Crystal record: AgCdAlSe3 (Cm)

AgCdAlSe3 was built from AgCdInSe3 (Cm; itself a constructed crystal) by replacing In by Al.

Structure relaxed by r2SCAN in our DFT code. Also run on that structure: the hybrid HSE06 (VASP). Relaxed separately: PBEsol (our DFT code) and the machine-learned potential PET-OMat-S.

Computing times, on virtual CPUs of a shared AMD EPYC server
Method | k-points | One run
r2SCAN (our DFT code) | 7×5×7 | 1.9 min on 1 CPU
PBEsol (our DFT code) | 7×5×7 | 80 s on 1 CPU
r2SCAN+D3(BJ)-ATM (our DFT code) | 7×5×7 | 81 s on 1 CPU
TASK (VASP) | 7×5×7 | not given
HSE12 (VASP) | 4×3×4 | not given
HSE06 (VASP) | 4×3×4 | not given
PET-OMat-S | n/a | under 1 s on 1 CPU
One run is the wall time to compute the 6-atom cell from scratch, at fixed geometry with those k-points, plus any analysis of its bands, orbitals and charges, which differs between methods.

data_AgCdAlSe3
_symmetry_space_group_name_H-M 'Cm'
_symmetry_Int_Tables_number 8
_cell_length_a 13.904
_cell_length_b 4.094
_cell_length_c 6.108
_cell_angle_alpha 90
_cell_angle_beta 115.97
_cell_angle_gamma 90
loop_
_atom_site_label
_atom_site_fract_x
_atom_site_fract_y
_atom_site_fract_z
Se1 0.1661 0 0.4607
Se2 0.5065 0 0.7444
Se3 0.8216 0 0.0573
Ag1 0.0049 0 0.0156
Cd1 0.3304 0 0.3372
Al1 0.662 0 0.6859

Al has 4 Se at 2.34 to 2.48 Å; Cd has 4 Se at 2.62 to 2.70 Å; Ag has 4 Se at 2.64 to 2.67 Å.

Property | r2SCAN | HSE06 | PBEsol | PET-OMat-S
Band gap (eV) | 0.82 | 1.33 | 0.26 | n/a
Formation energy (eV/atom) | −0.722 | n/a | −0.548 | −0.601
Volume per atom (Å³) | 26.05 | n/a | 25.43 | 26.85
Bulk modulus (GPa) | n/a | n/a | 57 | 48
Harmonic-mean electron mass (m_e) | 0.134 | n/a | n/a | n/a
Shear modulus (GPa) | n/a | n/a | 16 | 16

In r2SCAN the valence edge is mainly Se p and Ag d. TASK in the program VASP disagrees on the band gap, giving 1.74 eV.

At 0 K, r2SCAN finds no imaginary vibration at the zone centre.